Relaxed point defects in MnRuGa2 (I4/mmm)

Each is one defect in a periodic cell, named by the atoms that it adds and removes. Nearby atoms may have rearranged, and its site needn't be the most stable one. Unless it was free, the lattice is the bulk crystal's, which may come from another functional.

One Mn vacancy (Ga40Mn19Ru20, net moment 4.5 μB), relaxed in r2SCAN:
79
Lattice="-9.6912 -1.9519 -3.7147 -1.9519 -9.6912 -3.7147 19.3596 -11.5975 14.8588" pbc="T T T"
Ga -7.759 -9.715 -5.571
Ga -9.71 -7.763 -5.567
Ru -3.939 -11.653 -3.717
Mn -5.834 -9.688 -3.713
Ru -7.775 -7.755 -3.723
Ru -3.914 -7.73 -3.715
Mn -5.815 -5.828 -3.715
Ru -7.709 -3.934 -3.715
Ga -0.067 -9.689 -1.952
Ga -3.881 -13.578 -1.852
Ga -1.957 -11.58 -1.949
Ga -3.849 -9.69 -1.939
Ga -1.956 -7.796 -1.94
Ga -5.832 -7.769 -1.848
Ga -3.875 -5.812 -1.844
Ga -5.812 -3.872 -1.848
Ru -1.937 -13.584 0.001
Ru 1.893 -13.543 -0.006
Mn -0.043 -11.6 -0.034
Ru -1.974 -9.67 -0.042
Ru 1.943 -9.702 0.003
Mn -3.892 -7.755 -0.031
Mn -0.012 -7.778 -0.035
Ru -1.927 -5.841 0.004
Mn -3.862 -3.887 0.007
Mn -0.013 -3.867 0.001
Ga -0.017 -9.693 1.847
Ga -1.952 -7.759 1.846
Ga -0.006 -5.822 1.85
Ga 1.918 -15.498 1.864
Ga -0.021 -13.56 1.865
Ga 3.849 -13.565 1.858
Ga 1.916 -11.63 1.857
Ga 3.857 -9.673 1.865
Ga 1.919 -7.749 1.853
Ga 1.92 -3.878 1.861
Ru 3.829 -19.347 3.72
Ru 3.87 -15.516 3.714
Ru 7.711 -15.473 3.715
Mn 1.918 -13.584 3.744
Mn 5.788 -13.55 3.715
Ru 3.844 -11.606 3.715
Mn 1.911 -9.674 3.715
Mn 5.822 -9.68 3.686
Ru 3.883 -7.761 3.715
Mn 1.938 -5.823 3.72
Ga 5.794 -19.36 5.563
Ga 7.726 -17.42 5.577
Ga 5.799 -15.495 5.579
Ga 9.67 -15.485 5.582
Ga 3.864 -13.572 5.567
Ga 7.736 -13.549 5.583
Ga 5.803 -11.611 5.571
Ga 3.868 -9.678 5.572
Ga 7.736 -9.681 5.566
Ga 5.797 -7.741 5.565
Ru 9.679 -21.254 7.431
Mn 7.713 -19.358 7.428
Ru 9.679 -17.444 7.426
Ru 5.818 -13.574 7.425
Ru 9.69 -9.693 7.429
Mn 7.752 -7.748 7.424
Mn 7.755 -15.489 7.464
Mn 11.577 -15.458 7.464
Ru 9.647 -13.527 7.472
Mn 7.732 -11.609 7.461
Ga 13.528 -19.366 9.273
Ga 11.589 -17.428 9.278
Ga 13.546 -15.469 9.283
Ga 11.602 -9.667 9.279
Ga 9.666 -15.434 9.382
Ga 7.773 -13.545 9.37
Ga 11.557 -13.545 9.378
Ga 9.667 -11.652 9.369
Mn 13.535 -13.536 11.143
Mn 13.556 -9.687 11.138
Ru 15.471 -15.465 11.152
Ga 17.431 -15.482 13.001
Ga 15.479 -13.53 12.996
